Relaxed structures from a DFT study of N on O's site in amorphous In-Ga oxide (In:Ga = 2:1)

They can include metastable forms and reference structures, such as a clean host or a free molecule. Learned potentials proposed many of the starting structures, and made any amorphous part.

A periodic cell (Ga24In48O108), relaxed in r2SCAN:
180
Lattice="13.109 0 0 0 13.109 0 0 0 13.109" pbc="T T T"
In 10.493 1.23 0.037
O 8.588 8.196 0.004
O 3.002 2.297 0.079
In 4.497 0.809 0.204
O 5.557 2.781 0.162
O 1.67 9.874 0.294
In 3.744 10.343 0.349
In 0.355 11.455 0.417
O 9.017 12.783 0.566
O 6.302 13.033 0.647
O 1.236 4.893 0.709
O 8.776 2.329 0.76
O 7.361 4.577 0.876
O 10.819 4.555 0.86
Ga 10.501 9.147 0.863
O 11.415 7.515 1.069
In 7.105 9.285 1.091
O 3.523 12.299 1.069
In 4.525 6.713 1.324
O 0.802 2.161 1.365
In 12.642 3.851 1.494
In 0.624 7.065 1.469
O 11.884 10.3 1.591
Ga 5.872 3.778 1.723
O 5.221 9.973 1.731
O 9.086 10.115 1.73
In 2.595 3.417 1.805
In 7.671 0.862 1.863
In 9.153 4.096 1.902
In 10.427 11.916 1.879
O 2.686 7.28 1.951
O 4.328 4.689 2.063
O 11.028 0.787 2.242
O 6.43 7.601 2.221
O 0.843 12.423 2.2
O 9.063 6.178 2.371
O 12.554 5.715 2.633
Ga 2.625 12.702 2.617
Ga 10.858 6.665 2.746
In 13.001 1.068 2.851
O 3.338 1.31 2.938
O 6.314 2.337 2.857
O 0.494 8.373 3.123
Ga 7.55 6.701 3.325
O 11.991 2.961 3.397
O 10.384 8.452 3.402
O 8.617 0.202 3.576
O 1.726 3.747 3.612
O 6.509 5.162 3.558
In 5.255 10.738 3.647
O 9.037 3.226 3.717
In 12.312 9.856 3.702
Ga 9.231 10.006 3.71
O 3.167 11.258 3.688
O 7.389 10.274 3.91
O 10.642 11.223 3.9
In 2.179 7.47 3.957
In 10.252 1.651 4.184
In 4.818 1.45 4.401
O 4.12 7.029 4.438
In 12.595 4.681 4.539
O 1.047 0.814 4.554
In 7.191 3.456 4.566
Ga 4.95 5.435 4.622
O 10.864 5.964 4.569
O 5.569 12.57 4.656
Ga 1.91 2.427 4.851
O 0.433 11.219 4.921
O 4.745 3.668 5.004
O 7.841 7.31 5.042
Ga 2.201 10.768 5.183
O 1.022 6.235 5.269
In 10.115 7.67 5.42
In 7.593 12.954 5.357
O 11.634 0.821 5.547
O 2.292 8.936 5.513
O 5.121 9.752 5.579
O 6.569 1.76 5.652
O 11.942 8.872 5.698
O 9.316 9.631 5.678
Ga 0.074 12.841 5.821
O 3.288 1.755 5.928
In 7.257 9.456 5.911
O 0.85 3.517 5.998
O 9.114 1.24 6.135
O 11.323 3.728 6.107
O 7.986 4.53 6.223
O 5.444 5.968 6.359
In 4.441 7.912 6.446
In 0.6 8.126 6.567
Ga 7.253 6.269 6.73
O 2.868 11.662 6.658
In 10.956 10.411 6.836
O 7.081 11.466 6.817
Ga 1.21 5.137 6.851
Ga 10.508 0.284 7.029
In 4.981 11.549 6.967
In 4.133 3.42 7.077
In 9.929 4.786 7.055
In 12.51 2.501 7.236
O 9.382 6.874 7.205
O 12.159 12.055 7.235
O 0.767 0.825 7.318
O 6.618 8.076 7.341
In 7.633 2.464 7.356
O 2.912 5.098 7.51
O 9.613 11.889 7.549
O 0.14 6.426 7.652
In 2.825 0.502 7.75
O 0.621 9.707 7.896
O 4.885 0.293 8.008
O 3.067 7.867 8.02
O 5.925 3.463 8.054
O 11.198 1.303 8.438
O 10.767 9.225 8.499
O 3.024 2.434 8.649
O 9.025 3.457 8.582
O 0.333 3.903 8.572
O 4.527 10.287 8.589
O 7.813 0.845 8.68
O 7.22 5.905 8.687
In 2.499 10.068 8.711
Ga 10.29 7.488 8.835
In 8.01 11.731 8.831
O 10.715 5.57 8.936
Ga 3.035 6.283 8.958
In 13.007 12.985 9.113
Ga 7.089 7.86 9.154
O 2.062 12.224 9.324
O 7.532 9.736 9.446
Ga 6.018 4.63 9.534
In 12.797 5.696 9.544
Ga 1.539 2.92 9.567
In 12.576 9.494 9.65
In 5.772 0.999 9.836
In 9.422 1.719 9.847
O 4.514 5.694 9.922
In 8.963 5.134 10.046
O 8.815 7.538 10.014
O 11.882 7.573 10.092
O 0.606 1.49 10.24
O 1.686 6.172 10.207
O 12.198 11.444 10.235
O 6.45 12.121 10.254
O 5.698 8.079 10.362
O 1.416 9.414 10.443
In 5.547 10.205 10.466
O 5.528 3.051 10.551
O 9.166 11.423 10.89
Ga 2.795 12.456 11.039
O 10.597 0.66 11.118
O 4.091 0.686 11.208
O 1.871 3.631 11.248
O 7.191 4.934 11.154
O 7.597 1.245 11.268
O 9.564 3.339 11.259
In 8.743 9.355 11.264
Ga 10.863 11.96 11.362
Ga 4.674 6.933 11.457
O 3.83 10.964 11.467
O 12.438 5.182 11.569
In 3.992 3.572 11.812
O 9.801 5.853 11.931
Ga 1.578 5.441 12.013
Ga 1.861 8.647 12.003
Ga 10.976 4.158 12.147
In 11.489 7.149 12.092
O 10.791 9.302 12.102
In 7.547 12.366 12.14
In 7.411 3.056 12.214
O 1.407 12.805 12.227
In 0.946 1.777 12.348
O 3.642 8.298 12.325
O 6.943 10.27 12.308
O 3.515 5.568 12.395
O 0.716 7.261 12.501
O 12.031 2.613 12.708
In 7.869 6.287 12.838
O 5.864 6.84 12.867
O 11.607 12.322 13.041

A periodic cell (Ga24In48NO107, charge +1), relaxed in r2SCAN:
180
Lattice="13.109 0 0 0 13.109 0 0 0 13.109" pbc="T T T"
In 10.481 1.243 0.047
O 2.974 2.185 0.04
O 5.532 2.733 0.122
O 5.835 7.005 0.071
In 4.487 0.725 0.209
O 1.589 9.778 0.258
In 3.647 10.283 0.309
In 0.345 11.44 0.399
O 9.012 12.797 0.552
O 6.304 13.004 0.649
O 1.345 4.773 0.67
O 8.755 2.328 0.766
O 7.331 4.555 0.846
Ga 10.53 9.197 0.82
O 10.831 4.543 0.897
O 11.388 7.538 1.046
In 7.031 9.246 0.955
O 3.426 12.241 1.012
In 4.066 6.43 1.052
O 0.767 2.106 1.349
In 12.695 3.879 1.488
In 0.493 7.291 1.472
O 5.133 9.965 1.646
O 11.914 10.301 1.587
Ga 5.848 3.744 1.661
O 9.143 10.141 1.696
In 2.597 3.239 1.808
In 7.665 0.846 1.872
In 9.13 4.095 1.903
In 10.417 11.927 1.879
O 2.533 7.294 1.962
O 4.287 4.593 2.075
O 0.804 12.39 2.207
O 11.005 0.796 2.254
O 9.027 6.183 2.336
O 12.598 5.765 2.594
Ga 2.593 12.653 2.594
Ga 10.84 6.626 2.706
O 6.309 2.351 2.831
In 12.976 1.058 2.861
O 3.388 1.242 2.857
N 6.931 8.473 2.921
O 0.492 8.455 3.193
O 11.99 2.979 3.384
O 10.431 8.393 3.419
O 6.523 5.342 3.511
Ga 7.67 6.832 3.466
O 8.625 0.148 3.567
O 1.742 3.706 3.592
Ga 9.304 9.888 3.64
In 5.176 10.604 3.596
O 8.974 3.218 3.712
In 12.325 9.924 3.732
O 3.139 11.229 3.687
O 7.381 9.679 3.769
O 10.626 11.202 3.896
In 2.109 7.419 3.985
In 10.233 1.679 4.18
In 4.848 1.381 4.343
O 4.064 7.047 4.417
O 1.071 0.8 4.533
In 7.117 3.523 4.533
In 12.579 4.688 4.527
Ga 4.936 5.479 4.539
O 10.84 5.924 4.505
O 5.68 12.484 4.471
Ga 1.897 2.422 4.863
O 4.825 3.694 4.933
O 0.443 11.234 4.952
Ga 2.197 10.748 5.199
O 0.974 6.209 5.294
O 7.94 7.198 5.263
In 7.607 12.98 5.371
O 11.646 0.847 5.529
In 10.207 7.639 5.452
O 2.299 8.916 5.537
O 6.556 1.744 5.612
O 9.306 9.627 5.631
O 5.171 9.711 5.561
O 11.959 8.891 5.734
Ga 0.078 12.858 5.819
O 3.333 1.768 5.873
O 0.842 3.507 5.989
In 7.29 9.343 5.995
O 9.123 1.263 6.121
O 11.317 3.757 6.125
O 7.973 4.488 6.236
O 5.371 5.948 6.329
In 4.382 7.9 6.437
In 0.614 8.134 6.625
O 2.916 11.644 6.644
Ga 7.163 6.181 6.751
O 7.095 11.415 6.754
Ga 1.181 5.114 6.884
In 10.935 10.409 6.852
Ga 10.514 0.295 7.012
In 4.144 3.461 7.008
In 5.008 11.475 6.985
In 9.923 4.775 7.119
In 12.499 2.495 7.22
O 12.138 12.075 7.226
O 0.794 0.824 7.297
In 7.62 2.475 7.325
O 9.581 6.878 7.258
O 6.538 8.019 7.397
O 2.893 5.093 7.529
O 9.586 11.904 7.484
In 2.865 0.493 7.706
O 0.132 6.427 7.681
O 0.617 9.753 7.903
O 4.916 0.243 7.974
O 5.912 3.492 8.018
O 3.015 7.859 8.025
O 11.19 1.312 8.426
O 0.36 3.894 8.545
O 7.808 0.843 8.643
O 3.06 2.421 8.602
O 8.977 3.458 8.609
O 10.749 9.267 8.553
O 4.545 10.211 8.595
O 7.251 5.882 8.681
In 2.503 10.063 8.726
In 8.027 11.734 8.808
Ga 10.363 7.479 8.865
O 10.73 5.496 9.028
Ga 3.024 6.281 8.98
In 13.031 12.971 9.083
Ga 7.136 7.84 9.166
O 2.09 12.217 9.294
O 7.557 9.73 9.389
Ga 1.564 2.882 9.517
Ga 6.002 4.636 9.517
In 12.799 5.656 9.556
In 12.565 9.521 9.659
In 5.791 0.984 9.798
In 9.41 1.729 9.837
O 4.568 5.793 9.889
O 8.855 7.522 10.007
In 8.947 5.139 10.082
O 11.919 7.564 10.081
O 0.61 1.476 10.208
O 1.686 6.153 10.244
O 12.211 11.472 10.241
O 6.465 12.114 10.222
O 1.404 9.392 10.427
O 5.561 3.051 10.514
O 5.885 8.072 10.526
In 5.579 10.206 10.46
O 9.181 11.437 10.858
Ga 2.802 12.439 11.018
O 10.584 0.691 11.12
O 4.111 0.666 11.184
O 7.587 1.246 11.24
O 1.892 3.588 11.202
O 7.138 5.005 11.191
In 8.77 9.364 11.211
O 9.522 3.343 11.287
Ga 10.867 11.998 11.348
O 3.813 10.914 11.431
Ga 4.79 6.932 11.492
O 12.455 5.147 11.588
In 3.974 3.416 11.762
Ga 1.815 8.557 11.947
Ga 1.502 5.349 12.001
O 9.803 5.833 11.966
In 11.469 7.135 12.069
O 10.813 9.297 12.066
In 7.563 12.384 12.124
In 7.404 3.054 12.2
Ga 10.959 4.151 12.173
O 1.383 12.763 12.177
In 0.907 1.735 12.323
O 3.611 5.471 12.321
O 3.585 8.178 12.307
O 6.964 10.302 12.254
O 0.674 7.202 12.509
O 12.022 2.614 12.701
In 7.849 6.285 12.86
O 8.565 8.192 13.028
O 11.597 12.331 13.039

A periodic cell (Ga24In48NO107, charge +1), relaxed in HSE06:
180
Lattice="13.109 0 0 0 13.109 0 0 0 13.109" pbc="T T T"
In 10.485 1.227 0.047
O 2.989 2.196 0.054
O 5.55 2.752 0.078
In 4.514 0.745 0.167
O 1.647 9.847 0.264
In 3.692 10.32 0.326
In 0.376 11.47 0.405
O 9.026 12.792 0.568
O 6.334 13.059 0.621
O 1.268 4.812 0.689
O 8.761 2.322 0.756
O 7.346 4.561 0.848
O 10.814 4.497 0.865
Ga 10.639 9.197 0.857
In 4.012 6.384 1.006
In 7.095 9.309 0.983
O 3.496 12.277 1.031
O 11.394 7.501 1.069
O 0.755 2.115 1.328
In 12.653 3.842 1.49
In 0.504 7.116 1.489
Ga 5.845 3.742 1.629
O 11.971 10.321 1.6
O 5.17 9.987 1.666
O 9.201 10.108 1.677
In 2.573 3.236 1.815
In 7.676 0.856 1.876
In 9.128 4.098 1.896
In 10.443 11.917 1.866
O 4.271 4.561 2.016
O 2.53 7.241 1.984
O 11.026 0.776 2.243
O 0.845 12.431 2.187
O 9.057 6.146 2.424
O 12.537 5.695 2.622
Ga 2.625 12.676 2.589
O 6.305 2.374 2.82
Ga 10.843 6.626 2.768
In 12.986 1.063 2.85
O 3.351 1.275 2.908
N 7.007 8.495 2.909
O 0.456 8.379 3.166
O 11.972 2.956 3.389
O 10.451 8.393 3.445
O 6.51 5.371 3.533
Ga 7.678 6.843 3.48
O 8.625 0.166 3.567
O 1.703 3.686 3.585
Ga 9.325 9.881 3.637
In 5.177 10.647 3.605
O 8.962 3.195 3.69
In 12.351 9.895 3.736
O 3.145 11.244 3.684
O 7.406 9.677 3.758
O 10.646 11.182 3.862
In 2.11 7.449 3.995
In 10.224 1.661 4.167
In 4.85 1.419 4.336
O 5.706 12.536 4.39
O 1.027 0.818 4.544
In 7.12 3.551 4.521
In 12.572 4.658 4.544
O 4.041 7.057 4.476
Ga 4.956 5.515 4.596
O 10.882 5.954 4.588
Ga 1.89 2.416 4.862
O 0.448 11.24 4.933
O 4.82 3.729 4.958
Ga 2.204 10.773 5.2
O 0.981 6.21 5.285
O 7.95 7.231 5.269
In 7.579 13.014 5.35
O 11.603 0.814 5.523
In 10.205 7.665 5.483
O 2.269 8.942 5.534
O 6.552 1.779 5.6
O 9.313 9.65 5.637
O 5.185 9.736 5.565
O 11.96 8.911 5.743
Ga 0.047 12.855 5.807
O 3.334 1.777 5.866
O 0.844 3.511 5.998
In 7.298 9.372 5.984
O 9.097 1.252 6.12
O 11.325 3.737 6.139
O 7.982 4.505 6.223
O 5.413 6.005 6.351
In 4.412 7.922 6.455
In 0.603 8.143 6.617
O 2.953 11.681 6.613
O 7.084 11.448 6.739
Ga 7.204 6.214 6.768
Ga 1.203 5.128 6.86
In 10.928 10.417 6.867
Ga 10.49 0.3 7.012
In 4.136 3.437 7.022
In 5.009 11.473 7.038
In 9.932 4.782 7.089
In 12.505 2.494 7.239
O 12.141 12.06 7.221
O 0.78 0.81 7.29
In 7.619 2.49 7.317
O 9.557 6.871 7.263
O 6.572 8.066 7.403
O 2.905 5.083 7.525
O 9.598 11.904 7.531
In 2.855 0.486 7.695
O 0.176 6.436 7.684
O 0.651 9.72 7.933
O 4.902 0.247 7.992
O 5.915 3.514 7.997
O 3.06 7.859 8.04
O 11.183 1.309 8.415
O 10.791 9.236 8.527
O 7.808 0.865 8.642
O 3.014 2.408 8.579
O 8.991 3.464 8.579
O 0.337 3.884 8.56
O 4.535 10.225 8.628
O 7.244 5.899 8.694
In 2.511 10.018 8.782
In 8.024 11.746 8.814
Ga 10.35 7.475 8.873
O 10.728 5.507 9.005
Ga 3.015 6.27 8.973
In 13.047 12.936 9.063
Ga 7.134 7.866 9.175
O 2.096 12.194 9.291
O 7.558 9.755 9.418
Ga 1.534 2.864 9.521
Ga 5.987 4.636 9.511
In 12.79 5.663 9.542
In 12.576 9.496 9.662
In 5.785 0.992 9.803
In 9.417 1.736 9.813
O 4.563 5.81 9.898
O 8.848 7.543 10.007
In 8.954 5.124 10.054
O 11.904 7.558 10.101
O 0.599 1.44 10.195
O 1.669 6.11 10.219
O 12.205 11.453 10.221
O 6.479 12.129 10.22
O 5.468 3.051 10.464
O 5.87 8.1 10.522
O 1.398 9.372 10.462
In 5.6 10.229 10.479
O 9.191 11.416 10.881
Ga 2.809 12.429 11.011
O 10.533 0.679 11.126
O 4.114 0.647 11.177
O 7.567 1.259 11.222
O 1.851 3.548 11.218
O 7.152 4.929 11.151
In 8.756 9.36 11.244
O 9.533 3.334 11.252
Ga 10.874 12.001 11.332
O 3.833 10.916 11.445
Ga 4.755 6.956 11.466
O 12.437 5.151 11.574
In 3.95 3.431 11.765
O 9.777 5.817 11.946
Ga 1.475 5.34 11.991
Ga 1.806 8.579 12.01
Ga 10.959 4.13 12.149
In 11.439 7.111 12.082
O 10.785 9.24 12.105
In 7.592 12.408 12.117
In 7.436 3.037 12.206
O 1.409 12.778 12.185
In 0.908 1.732 12.309
O 3.499 5.452 12.295
O 3.574 8.173 12.325
O 6.972 10.348 12.282
O 0.668 7.212 12.527
O 12.016 2.586 12.678
In 7.783 6.255 12.781
O 8.439 8.148 12.98
O 11.613 12.31 13.021
O 5.76 6.854 13.103

A periodic cell (Ga24In48O108), relaxed in HSE06:
180
Lattice="13.109 0 0 0 13.109 0 0 0 13.109" pbc="T T T"
In 10.5 1.217 0.04
O 3.021 2.298 0.093
O 5.575 2.786 0.13
In 4.518 0.816 0.175
O 1.699 9.91 0.301
In 3.764 10.37 0.365
In 0.379 11.479 0.427
O 9.031 12.781 0.58
O 6.329 13.077 0.628
O 1.215 4.885 0.705
O 8.788 2.324 0.755
O 10.817 4.534 0.839
O 7.377 4.573 0.88
Ga 10.565 9.157 0.881
O 11.404 7.5 1.072
In 7.109 9.286 1.099
O 3.569 12.325 1.086
O 0.792 2.173 1.342
In 4.517 6.695 1.333
In 12.63 3.846 1.488
In 0.629 7.025 1.482
O 11.918 10.313 1.598
Ga 5.873 3.77 1.696
O 5.238 9.995 1.742
O 9.113 10.08 1.71
In 2.581 3.424 1.801
In 7.681 0.869 1.867
In 9.162 4.1 1.892
In 10.443 11.906 1.866
O 4.326 4.668 2.014
O 2.686 7.24 1.978
O 11.052 0.765 2.236
O 6.42 7.587 2.202
O 0.876 12.455 2.189
O 9.07 6.157 2.42
O 12.535 5.698 2.631
Ga 2.653 12.716 2.621
In 13.016 1.084 2.834
Ga 10.858 6.666 2.766
O 6.319 2.359 2.852
O 3.306 1.331 2.987
O 0.492 8.362 3.109
Ga 7.537 6.704 3.325
O 11.98 2.957 3.383
O 10.401 8.452 3.411
O 8.615 0.222 3.578
O 1.698 3.728 3.596
O 6.491 5.173 3.588
O 9.047 3.209 3.693
In 12.322 9.849 3.711
Ga 9.238 9.995 3.696
In 5.269 10.762 3.655
O 3.184 11.273 3.697
O 7.395 10.237 3.889
O 10.644 11.209 3.867
In 2.175 7.485 3.969
In 10.249 1.629 4.162
In 4.822 1.485 4.395
In 12.589 4.666 4.533
O 4.092 7.021 4.495
O 0.999 0.84 4.561
In 7.22 3.475 4.551
O 10.896 5.988 4.593
O 5.618 12.623 4.554
Ga 4.959 5.446 4.679
Ga 1.915 2.421 4.842
O 0.441 11.231 4.91
O 4.688 3.691 5.028
O 7.851 7.329 5.032
Ga 2.209 10.783 5.185
O 1.011 6.24 5.253
In 7.568 12.999 5.349
In 10.114 7.68 5.422
O 11.594 0.805 5.543
O 2.259 8.951 5.509
O 6.566 1.808 5.642
O 5.132 9.768 5.596
O 11.938 8.89 5.703
O 9.319 9.641 5.676
Ga 0.042 12.843 5.807
O 3.287 1.741 5.923
In 7.265 9.473 5.9
O 0.861 3.522 6.001
O 9.09 1.237 6.138
O 11.347 3.742 6.124
O 8.001 4.537 6.216
O 5.486 6.012 6.376
In 4.47 7.92 6.462
In 0.584 8.139 6.564
O 2.904 11.673 6.645
Ga 7.293 6.294 6.742
Ga 1.235 5.155 6.813
In 10.935 10.415 6.849
O 7.068 11.494 6.799
Ga 10.483 0.29 7.031
In 9.936 4.782 7.049
In 4.983 11.524 7.035
In 4.113 3.392 7.091
In 12.521 2.503 7.24
O 9.381 6.864 7.194
O 12.146 12.043 7.223
O 0.752 0.807 7.312
O 6.653 8.107 7.349
In 7.622 2.483 7.359
O 2.917 5.089 7.508
O 9.611 11.892 7.584
In 2.816 0.486 7.737
O 0.191 6.432 7.656
O 0.648 9.681 7.925
O 4.871 0.282 8.03
O 5.916 3.486 8.036
O 3.105 7.867 8.027
O 11.194 1.304 8.425
O 10.81 9.196 8.475
O 2.978 2.413 8.625
O 9.03 3.463 8.567
O 0.301 3.882 8.596
O 4.517 10.284 8.64
O 7.811 0.867 8.681
O 7.226 5.915 8.701
Ga 10.285 7.486 8.84
In 2.504 10.029 8.76
In 8 11.741 8.834
O 10.71 5.581 8.925
Ga 3.025 6.277 8.95
In 13.013 12.963 9.093
Ga 7.09 7.878 9.167
O 2.065 12.205 9.323
Ga 6 4.636 9.529
In 12.792 5.697 9.53
O 7.531 9.757 9.465
Ga 1.513 2.899 9.572
In 12.586 9.477 9.656
In 5.766 1.003 9.846
In 9.426 1.727 9.831
O 4.523 5.739 9.906
In 8.961 5.128 10.031
O 8.817 7.561 10.007
O 11.88 7.569 10.105
O 0.598 1.454 10.238
O 1.673 6.143 10.192
O 12.186 11.433 10.212
O 6.462 12.132 10.254
O 5.731 8.097 10.411
O 5.454 3.057 10.512
O 1.412 9.396 10.474
In 5.567 10.218 10.499
O 9.171 11.408 10.914
Ga 2.799 12.446 11.036
O 10.553 0.654 11.125
O 7.197 4.883 11.134
O 4.098 0.665 11.206
O 9.571 3.336 11.234
O 7.578 1.255 11.256
O 1.85 3.598 11.256
In 8.723 9.355 11.289
Ga 10.866 11.966 11.347
Ga 4.655 6.937 11.456
O 3.841 10.964 11.485
O 12.424 5.187 11.556
In 3.98 3.579 11.825
O 9.778 5.84 11.918
Ga 1.556 5.431 12.003
Ga 1.865 8.649 12.045
Ga 10.978 4.141 12.132
In 11.458 7.129 12.094
O 10.764 9.258 12.124
In 7.568 12.381 12.14
In 7.437 3.043 12.22
O 1.427 12.814 12.235
In 0.95 1.775 12.341
O 3.645 8.296 12.347
O 6.942 10.307 12.332
O 3.471 5.554 12.357
O 0.72 7.261 12.524
O 12.023 2.595 12.695
In 7.828 6.264 12.794
O 5.815 6.723 12.862
O 11.621 12.305 13.023
O 8.489 8.166 13.069

A periodic cell (Ga24In48NO107, net moment 1 μB), relaxed in r2SCAN:
180
Lattice="13.109 0 0 0 13.109 0 0 0 13.109" pbc="T T T"
In 10.494 1.218 0.027
O 3.001 2.286 0.074
In 4.504 0.809 0.183
O 5.558 2.783 0.157
O 1.686 9.868 0.305
In 3.747 10.365 0.37
In 0.357 11.44 0.415
O 9.017 12.771 0.556
O 6.306 13.032 0.626
O 8.775 2.315 0.749
O 1.216 4.872 0.708
O 10.816 4.54 0.838
Ga 10.504 9.13 0.848
O 7.37 4.575 0.86
O 11.402 7.493 1.067
In 7.118 9.313 1.067
O 3.512 12.327 1.076
In 4.446 6.674 1.25
O 0.797 2.135 1.361
In 12.631 3.826 1.489
In 0.585 7.047 1.476
O 11.889 10.279 1.581
Ga 5.876 3.785 1.721
O 5.241 10.055 1.737
O 9.095 10.106 1.714
In 2.583 3.393 1.81
In 7.67 0.85 1.856
In 9.153 4.087 1.887
O 2.632 7.243 1.946
In 10.434 11.899 1.861
O 4.309 4.661 2.055
O 11.02 0.771 2.23
N 6.34 7.598 2.153
O 0.834 12.405 2.203
O 9.056 6.159 2.391
O 12.522 5.692 2.637
Ga 2.611 12.712 2.626
O 6.312 2.328 2.848
Ga 10.844 6.65 2.764
In 12.991 1.05 2.851
O 3.304 1.329 2.967
O 0.469 8.351 3.138
Ga 7.526 6.694 3.317
O 11.98 2.939 3.388
O 10.378 8.438 3.403
O 6.506 5.127 3.549
O 8.606 0.193 3.575
O 1.681 3.731 3.605
O 9.049 3.215 3.703
In 12.306 9.849 3.701
Ga 9.225 9.996 3.701
In 5.252 10.761 3.659
O 3.16 11.268 3.693
O 7.381 10.237 3.897
O 10.637 11.212 3.884
In 2.175 7.462 3.951
In 10.251 1.633 4.175
In 4.818 1.458 4.398
O 4.12 7.025 4.435
In 12.607 4.654 4.532
O 1.041 0.797 4.552
In 7.208 3.441 4.554
Ga 4.942 5.421 4.603
O 10.864 5.949 4.602
O 5.572 12.582 4.662
Ga 1.916 2.408 4.838
O 0.429 11.202 4.924
O 4.701 3.662 4.992
O 7.828 7.297 5.034
Ga 2.199 10.759 5.184
O 1.027 6.219 5.259
In 10.107 7.67 5.419
In 7.591 12.961 5.366
O 11.628 0.789 5.533
O 2.289 8.925 5.51
O 5.116 9.75 5.579
O 6.567 1.769 5.652
O 11.933 8.866 5.703
O 9.311 9.63 5.676
Ga 0.072 12.825 5.82
O 3.286 1.734 5.928
In 7.252 9.448 5.909
O 0.866 3.499 6.005
O 9.116 1.238 6.129
O 11.334 3.694 6.091
O 7.992 4.521 6.212
O 5.444 5.949 6.341
In 4.442 7.896 6.439
In 0.595 8.116 6.556
Ga 7.248 6.257 6.722
O 2.866 11.646 6.662
Ga 1.224 5.128 6.838
In 10.953 10.4 6.845
O 7.078 11.46 6.811
Ga 10.51 0.276 7.021
In 9.947 4.792 7.005
In 4.979 11.538 6.973
In 4.131 3.406 7.071
In 12.521 2.49 7.242
O 9.367 6.871 7.199
O 12.162 12.039 7.24
O 0.767 0.809 7.316
O 6.606 8.066 7.333
In 7.642 2.469 7.35
O 2.918 5.089 7.512
O 9.61 11.885 7.538
O 0.155 6.414 7.643
In 2.825 0.489 7.747
O 0.623 9.683 7.904
O 4.886 0.285 8.003
O 3.08 7.858 8.023
O 5.925 3.448 8.052
O 11.203 1.287 8.432
O 10.765 9.22 8.511
O 3.025 2.421 8.644
O 9.056 3.447 8.553
O 0.335 3.888 8.576
O 4.529 10.282 8.597
O 7.816 0.841 8.667
O 7.212 5.895 8.675
In 2.502 10.045 8.714
Ga 10.289 7.479 8.827
In 8.01 11.725 8.822
O 10.728 5.565 8.899
Ga 3.033 6.273 8.959
Ga 7.088 7.85 9.144
In 13.012 12.967 9.11
O 2.064 12.203 9.321
O 7.535 9.727 9.433
Ga 6.017 4.616 9.53
In 12.802 5.686 9.53
Ga 1.544 2.906 9.567
In 12.588 9.475 9.661
In 5.77 0.999 9.825
In 9.432 1.706 9.832
O 4.513 5.683 9.925
In 8.982 5.103 10.006
O 8.811 7.522 10.004
O 11.884 7.556 10.084
O 0.612 1.472 10.236
O 1.685 6.164 10.206
O 12.209 11.427 10.237
O 6.453 12.118 10.243
O 5.701 8.077 10.36
O 5.509 3.044 10.549
O 1.434 9.389 10.457
In 5.554 10.203 10.465
O 9.173 11.413 10.876
Ga 2.797 12.436 11.035
O 10.598 0.643 11.11
O 7.219 4.896 11.118
O 4.091 0.665 11.196
O 7.598 1.242 11.25
O 9.581 3.32 11.241
O 1.871 3.62 11.246
In 8.756 9.344 11.243
Ga 4.684 6.924 11.442
Ga 10.869 11.946 11.354
O 3.835 10.947 11.477
O 12.46 5.168 11.561
In 3.987 3.578 11.82
O 9.825 5.834 11.891
Ga 1.545 5.424 12.011
Ga 1.881 8.632 12.025
Ga 10.99 4.141 12.129
In 11.5 7.138 12.085
O 10.806 9.293 12.089
In 7.557 12.366 12.123
In 7.413 3.042 12.21
O 1.407 12.785 12.221
In 0.952 1.759 12.344
O 6.956 10.27 12.289
O 3.491 5.569 12.401
O 3.664 8.271 12.37
O 0.71 7.259 12.505
O 12.036 2.596 12.698
In 7.894 6.267 12.771
O 5.879 6.728 12.83
O 11.61 12.309 13.035
O 8.599 8.179 13.082
